Relaxed surfaces of Hf5TiN6 (C2/m)

Miller indices refer to the conventional cell with roughly a = 5.5 Å, b = 9.6 Å, c = 5.5 Å, beta = 109.3°. A slab's termination, or an adsorbate's site, needn't be the most stable one. Unless it was free, the lattice is the bulk crystal's, which may come from another functional.

A (131) slab (25 Hf, 30 N and 5 Ti atoms), relaxed in r2SCAN:
60
Lattice="7.0931 0 0 2.8277 8.5102 0 0 0 24.0086" pbc="T T F"
N 2.837 1.422 7.449
N 5.667 2.834 7.434
N 8.507 4.259 7.413
N 4.25 5.673 7.444
N 7.087 7.093 7.454
N 9.917 8.509 7.453
Hf 4.923 0.684 7.607
Hf 0.722 2.108 7.61
Hf 3.526 3.56 7.617
Hf 6.384 4.998 7.616
Hf 2.153 6.388 7.62
Ti 4.95 7.786 7.729
N 7.8 2.141 9.748
Ti 1.411 4.243 9.725
Hf 4.249 5.695 9.742
Hf 0.015 -0.001 9.759
N 4.964 0.708 9.761
Hf 2.822 1.406 9.757
Hf 5.684 2.84 9.759
N 3.528 3.55 9.754
N 6.4 4.961 9.759
N 9.203 6.372 9.764
Hf 7.072 7.093 9.765
N 4.959 7.804 9.825
Ti 4.964 0.711 12.004
N 2.848 1.423 12.003
Hf 7.782 2.138 11.979
N 5.661 2.83 11.999
Hf 3.547 3.549 12.002
N 1.421 4.262 11.987
Hf 6.378 4.966 12.004
N 4.242 5.67 12.022
Hf 9.209 6.383 12.007
N 7.095 7.102 12.01
Hf 4.974 7.794 12.03
N 9.908 8.509 12.005
N 4.964 0.714 14.248
Hf 2.82 1.423 14.25
N 7.797 2.129 14.184
Hf 5.684 2.839 14.243
N 3.553 3.561 14.245
N 6.356 4.972 14.25
Hf 7.072 7.093 14.249
Hf 0.013 0.016 14.252
Hf 1.414 4.237 14.266
Ti 4.251 5.689 14.284
N 2.135 6.382 14.255
N 4.956 7.791 14.261
Ti 0.713 2.146 16.279
Hf 5.005 0.738 16.402
Hf 3.51 3.544 16.389
Hf 6.372 4.935 16.392
Hf 2.137 6.373 16.391
Hf 4.941 7.824 16.399
N 7.091 0.001 16.56
N 2.839 1.424 16.556
N 5.669 2.84 16.554
N 8.506 4.259 16.565
N 4.249 5.674 16.596
N 7.088 7.099 16.574

A (131) slab with Hf10N12 beyond the crystal's formula (25 Hf, 30 N and 3 Ti atoms), relaxed in r2SCAN:
58
Lattice="7.0931 0 0 2.8277 8.5102 0 0 0 24.0086" pbc="T T F"
N 1.424 4.269 7.441
N 6.916 0.069 7.519
N 2.843 1.548 7.537
N 5.663 2.841 7.472
N 7.244 7.029 7.541
Hf 4.826 0.637 7.589
Hf 0.702 2.053 7.575
Hf 3.521 3.562 7.616
Hf 6.407 5.05 7.603
N 4.254 5.551 7.553
Hf 2.243 6.436 7.614
N 4.944 0.711 9.718
N 7.789 2.147 9.66
N 3.536 3.554 9.742
Ti 1.428 4.253 9.734
N 6.406 4.965 9.725
Hf 4.283 5.746 9.749
N 2.126 6.37 9.737
Hf 2.781 1.367 9.767
Hf 5.676 2.83 9.76
Hf 7.052 7.108 9.773
Hf 2.88 8.498 9.752
N 4.97 7.799 9.873
Hf 7.788 2.129 11.891
N 7.074 0 12.006
Ti 4.964 0.711 12.004
N 2.854 1.422 12.002
N 5.656 2.826 11.998
Hf 3.531 3.55 12.021
N 1.419 4.266 11.998
Hf 6.378 4.966 12.004
N 4.244 5.666 12.01
Hf 2.132 6.383 11.987
N 7.099 7.106 12.011
Hf 4.968 7.803 12.117
N 7.786 2.134 14.136
Hf 0.054 0.056 14.242
Hf 5.704 2.824 14.235
Hf 7.08 7.102 14.249
N 4.984 0.712 14.291
Hf 2.783 1.435 14.256
N 3.537 3.562 14.272
Hf 8.473 4.186 14.259
N 6.35 4.968 14.284
Ti 4.234 5.679 14.275
N 2.126 6.378 14.266
N 4.967 7.785 14.349
Hf 5.103 0.785 16.419
Hf 3.419 3.496 16.394
Hf 6.349 4.882 16.405
Hf 2.142 6.37 16.393
Hf 4.961 7.879 16.433
N 3.012 1.353 16.49
N 5.512 2.904 16.467
N 8.502 4.382 16.456
N 7.093 7.091 16.537
N 2.819 8.385 16.471
N 4.239 5.663 16.568

A (131) slab with Hf20N24 beyond the crystal's formula (25 Hf, 30 N and 1 Ti atoms), relaxed in r2SCAN:
56
Lattice="7.0931 0 0 2.8277 8.5102 0 0 0 24.0086" pbc="T T F"
N 8.507 4.257 7.281
N 5.664 2.84 7.516
N 6.917 0.066 7.55
Hf 4.846 0.648 7.607
N 2.847 1.546 7.58
Hf 0.723 2.079 7.594
Hf 6.439 5.007 7.616
N 4.237 5.538 7.573
Hf 2.209 6.417 7.603
N 7.243 7.021 7.585
Hf 3.485 3.571 7.659
N 4.947 0.712 9.699
N 0.71 2.096 9.651
N 3.624 3.53 9.738
N 6.327 4.992 9.685
Hf 4.232 5.75 9.742
N 2.145 6.426 9.689
Hf 2.788 1.385 9.799
Hf 5.74 2.852 9.805
Hf 7.067 7.074 9.81
Hf 2.881 8.495 9.794
N 4.963 7.792 9.858
Hf 0.732 2.162 11.912
N 4.243 5.654 11.928
Ti 4.964 0.711 12.004
N 2.869 1.425 12.008
N 5.657 2.827 12
Hf 3.526 3.593 11.988
Hf 6.378 4.966 12.004
Hf 2.137 6.34 12.021
N 7.099 7.105 12.009
N 9.887 8.508 12
N 8.513 4.278 12.08
Hf 4.931 7.77 12.096
Hf 0.047 0.038 14.209
Hf 2.782 1.438 14.214
N 7.793 2.14 14.151
Hf 5.689 2.858 14.198
Hf 7.016 7.081 14.203
N 4.981 0.711 14.309
N 3.518 3.507 14.319
Hf 1.431 4.183 14.266
N 6.429 4.941 14.323
N 9.131 6.402 14.27
N 4.952 7.836 14.358
Hf 2.178 6.361 16.349
Hf 5.083 0.774 16.402
N 5.513 2.912 16.424
Hf 3.454 3.515 16.406
N 8.518 4.394 16.436
Hf 6.317 4.925 16.393
Hf 4.94 7.853 16.415
N 2.816 8.386 16.429
N 3.011 1.357 16.458
N 7.092 7.092 16.493
N 4.249 5.675 16.727

A (131) slab with Hf3N6Ti beyond the crystal's formula (23 Hf, 30 N and 5 Ti atoms), relaxed in r2SCAN:
58
Lattice="7.0931 0 0 2.8277 8.5102 0 0 0 23.9888" pbc="T T F"
N 2.672 1.466 7.548
N 8.501 4.253 7.452
N 4.224 5.634 7.517
N 3.074 8.426 7.542
Hf 7.69 2.06 7.583
N 5.681 2.968 7.554
Hf 3.5 3.462 7.594
Hf 6.378 4.989 7.608
Hf 9.226 6.462 7.584
N 7.052 6.992 7.554
Ti 5.092 7.936 7.709
Hf 7.046 0.015 9.739
Hf 2.877 1.382 9.729
N 7.787 2.145 9.704
Hf 5.629 2.76 9.744
N 3.512 3.551 9.712
Ti 8.483 4.271 9.724
N 6.383 4.967 9.737
Hf 4.25 5.688 9.737
N 2.128 6.371 9.705
Hf 7.13 7.175 9.733
N 4.964 0.717 9.841
N 4.961 7.799 9.77
Ti 4.964 0.711 11.994
N 2.822 1.427 11.994
Hf 7.748 2.13 11.988
N 5.668 2.848 11.987
Hf 3.551 3.53 12.002
N 1.423 4.253 11.984
Hf 6.378 4.966 11.994
N 4.24 5.679 12.004
Hf 9.205 6.402 11.987
N 7.088 7.084 12.002
Hf 5.008 7.803 12.001
N 2.84 8.505 11.995
N 4.965 0.705 14.148
Hf 2.882 1.407 14.25
N 7.795 2.134 14.219
Hf 7.127 7.172 14.245
Hf 7.052 0.041 14.26
Hf 5.625 2.757 14.255
N 3.535 3.561 14.284
Hf 1.412 4.244 14.251
N 6.373 4.966 14.252
Ti 4.272 5.661 14.265
N 2.151 6.382 14.276
N 4.968 7.787 14.285
Ti 7.664 1.996 16.28
N 2.589 1.507 16.447
N 5.704 2.94 16.435
Hf 3.53 3.47 16.405
Hf 6.378 4.944 16.381
Hf 2.163 6.47 16.395
N 7.075 6.965 16.435
Hf 5.066 7.873 16.406
N 2.99 8.467 16.44
N 1.439 4.299 16.472
N 4.255 5.679 16.537

A (131) slab with O added as an adsorbate (20 Hf, 24 N, 1 O and 4 Ti atoms), relaxed in RPBE with the first 24 atoms held:
49
Lattice="7.1713 0 0 2.8553 8.6051 0 0 0 21.8418" pbc="T T F"
N 7.169 0.002 6.233
N 2.864 1.434 6.226
N 5.731 2.87 6.217
N 8.6 4.309 6.197
N 4.297 5.737 6.23
N 7.165 7.173 6.219
Hf 4.972 0.692 6.368
Hf 0.73 2.124 6.373
Hf 3.559 3.59 6.375
Hf 6.455 5.06 6.364
Hf 2.177 6.47 6.369
Ti 5.022 7.903 6.484
N 5.018 0.722 8.494
N 7.89 2.169 8.48
N 3.571 3.589 8.483
N 6.466 5.016 8.47
N 9.307 6.441 8.481
N 5.007 7.889 8.548
Hf 0.007 0.001 8.586
Hf 2.859 1.43 8.58
Hf 5.749 2.87 8.594
Ti 1.428 4.298 8.577
Hf 4.287 5.749 8.572
Hf 7.153 7.172 8.572
Hf 7.87 2.156 10.736
Hf 3.6 3.615 10.732
Hf 6.422 5.028 10.738
Hf 2.163 6.449 10.733
Hf 5.01 7.85 10.749
Ti 5.004 0.733 10.751
N 4.288 5.736 10.847
N 2.868 1.435 10.873
N 5.726 2.862 10.876
N 1.433 4.308 10.876
N 7.171 7.183 10.889
N 10.014 8.603 10.89
Hf 2.89 1.428 12.962
Hf 5.72 2.893 12.974
Hf 1.471 4.327 12.983
Hf 7.129 7.166 12.981
Hf 10.007 8.581 12.982
N 0.724 2.155 13.128
N 3.58 3.573 13.056
N 6.474 5.015 13.069
N 9.288 6.464 13.064
N 5.006 7.914 13.06
N 5.017 0.718 13.17
Ti 4.305 5.74 13.49
O 4.3 5.74 15.146

A (131) slab with O added as an adsorbate (20 Hf, 24 N, 1 O and 4 Ti atoms), relaxed in RPBE with the first 24 atoms held:
49
Lattice="7.1713 0 0 2.8553 8.6051 0 0 0 21.8418" pbc="T T F"
N 7.169 0.002 6.233
N 2.864 1.434 6.226
N 5.731 2.87 6.217
N 8.6 4.309 6.197
N 4.297 5.737 6.23
N 7.165 7.173 6.219
Hf 4.972 0.692 6.368
Hf 0.73 2.124 6.373
Hf 3.559 3.59 6.375
Hf 6.455 5.06 6.364
Hf 2.177 6.47 6.369
Ti 5.022 7.903 6.484
N 5.018 0.722 8.494
N 7.89 2.169 8.48
N 3.571 3.589 8.483
N 6.466 5.016 8.47
N 9.307 6.441 8.481
N 5.007 7.889 8.548
Hf 0.007 0.001 8.586
Hf 2.859 1.43 8.58
Hf 5.749 2.87 8.594
Ti 1.428 4.298 8.577
Hf 4.287 5.749 8.572
Hf 7.153 7.172 8.572
Ti 5.033 0.733 10.738
Hf 7.889 2.203 10.746
Hf 3.547 3.608 10.765
N 1.432 4.303 10.799
Hf 6.482 5.001 10.75
N 4.298 5.735 10.832
Hf 2.129 6.403 10.763
Hf 5.011 7.878 10.76
N 7.157 0.002 10.886
N 2.878 1.436 10.873
N 5.726 2.86 10.886
N 7.168 7.185 10.875
Ti 4.295 5.742 12.861
Hf 2.893 1.439 12.973
Hf 5.732 2.912 12.985
Hf 7.132 7.148 12.979
Hf 10.013 8.576 12.978
N 5.028 0.72 13.137
N 0.719 2.13 13.064
N 3.611 3.578 13.058
N 6.422 5.034 13.051
N 9.31 6.481 13.058
N 5.005 7.892 13.088
Hf 1.48 4.332 13.583
O 1.438 4.313 15.385

A (131) slab with O added as an adsorbate (20 Hf, 24 N, 1 O and 4 Ti atoms), relaxed in RPBE with the first 24 atoms held:
49
Lattice="7.1713 0 0 2.8553 8.6051 0 0 0 21.8418" pbc="T T F"
N 7.169 0.002 6.233
N 2.864 1.434 6.226
N 5.731 2.87 6.217
N 8.6 4.309 6.197
N 4.297 5.737 6.23
N 7.165 7.173 6.219
Hf 4.972 0.692 6.368
Hf 0.73 2.124 6.373
Hf 3.559 3.59 6.375
Hf 6.455 5.06 6.364
Hf 2.177 6.47 6.369
Ti 5.022 7.903 6.484
N 5.018 0.722 8.494
N 7.89 2.169 8.48
N 3.571 3.589 8.483
N 6.466 5.016 8.47
N 9.307 6.441 8.481
N 5.007 7.889 8.548
Hf 0.007 0.001 8.586
Hf 2.859 1.43 8.58
Hf 5.749 2.87 8.594
Ti 1.428 4.298 8.577
Hf 4.287 5.749 8.572
Hf 7.153 7.172 8.572
Ti 5.013 0.68 10.738
Hf 6.484 5.02 10.73
Hf 9.272 6.448 10.737
Hf 7.872 2.183 10.752
Hf 3.545 3.596 10.768
N 4.29 5.737 10.806
Hf 5.069 7.865 10.779
N 0.006 0.002 10.872
N 2.871 1.428 10.884
N 5.707 2.846 10.856
N 1.43 4.301 10.936
N 7.171 7.171 10.949
Ti 4.284 5.686 12.825
Hf 5.697 2.867 12.948
N 6.273 4.955 12.893
N 2.307 6.503 12.899
Hf 2.893 1.427 12.99
Hf 2.856 8.582 12.962
N 7.878 2.172 13.14
N 3.554 3.603 13.121
N 5.033 7.871 13.109
N 5.026 0.666 13.176
Hf 8.572 4.428 13.279
Hf 7.179 7.038 13.269
O 7.874 5.721 14.701

A (131) slab (20 Hf, 24 N and 4 Ti atoms), relaxed in RPBE with the first 24 atoms held:
48
Lattice="7.1713 0 0 2.8553 8.6051 0 0 0 21.8418" pbc="T T F"
N 7.169 0.002 6.233
N 2.864 1.434 6.226
N 5.731 2.87 6.217
N 8.6 4.309 6.197
N 4.297 5.737 6.23
N 7.165 7.173 6.219
Hf 4.972 0.692 6.368
Hf 0.73 2.124 6.373
Hf 3.559 3.59 6.375
Hf 6.455 5.06 6.364
Hf 2.177 6.47 6.369
Ti 5.022 7.903 6.484
N 5.018 0.722 8.494
N 7.89 2.169 8.48
N 3.571 3.589 8.483
N 6.466 5.016 8.47
N 9.307 6.441 8.481
N 5.007 7.889 8.548
Hf 0.007 0.001 8.586
Hf 2.859 1.43 8.58
Hf 5.749 2.87 8.594
Ti 1.428 4.298 8.577
Hf 4.287 5.749 8.572
Hf 7.153 7.172 8.572
Ti 5.019 0.724 10.748
Hf 7.868 2.15 10.74
Hf 6.442 5.02 10.744
Hf 3.588 3.589 10.75
N 1.431 4.3 10.849
N 4.298 5.736 10.793
Hf 2.153 6.455 10.761
Hf 5.018 7.879 10.759
N 7.155 0.005 10.872
N 2.876 1.431 10.859
N 5.728 2.852 10.861
N 7.169 7.187 10.864
Ti 4.28 5.725 12.849
Hf 2.89 1.432 12.961
Hf 5.719 2.901 12.963
Hf 1.477 4.329 12.969
Hf 7.127 7.153 12.969
Hf 2.847 8.566 12.973
N 5.02 0.714 13.142
N 0.717 2.151 13.121
N 3.584 3.588 13.11
N 6.452 5.018 13.105
N 9.307 6.455 13.121
N 5.006 7.889 13.105

A (131) slab with H added as an adsorbate (1 H, 20 Hf, 24 N and 4 Ti atoms), relaxed in RPBE with the first 24 atoms held:
49
Lattice="7.1713 0 0 2.8553 8.6051 0 0 0 21.8418" pbc="T T F"
N 7.169 0.002 6.233
N 2.864 1.434 6.226
N 5.731 2.87 6.217
N 8.6 4.309 6.197
N 4.297 5.737 6.23
N 7.165 7.173 6.219
Hf 4.972 0.692 6.368
Hf 0.73 2.124 6.373
Hf 3.559 3.59 6.375
Hf 6.455 5.06 6.364
Hf 2.177 6.47 6.369
Ti 5.022 7.903 6.484
N 5.018 0.722 8.494
N 7.89 2.169 8.48
N 3.571 3.589 8.483
N 6.466 5.016 8.47
N 9.307 6.441 8.481
N 5.007 7.889 8.548
Hf 0.007 0.001 8.586
Hf 2.859 1.43 8.58
Hf 5.749 2.87 8.594
Ti 1.428 4.298 8.577
Hf 4.287 5.749 8.572
Hf 7.153 7.172 8.572
Hf 7.882 2.185 10.747
Ti 5.028 0.732 10.751
Hf 3.558 3.605 10.761
N 1.431 4.302 10.839
Hf 6.472 5.008 10.753
N 4.304 5.732 10.807
Hf 2.14 6.42 10.766
Hf 5.01 7.877 10.761
N 7.153 0.005 10.872
N 2.878 1.434 10.866
N 5.722 2.86 10.872
N 7.167 7.187 10.869
Ti 4.283 5.742 12.857
Hf 2.888 1.431 12.968
Hf 5.723 2.905 12.972
Hf 7.127 7.156 12.976
Hf 10.014 8.571 12.966
N 5.022 0.719 13.142
N 0.715 2.144 13.078
N 3.588 3.586 13.075
N 6.442 5.025 13.068
N 9.303 6.464 13.09
N 5.004 7.893 13.101
Hf 1.483 4.339 13.247
H 1.433 4.29 15.154
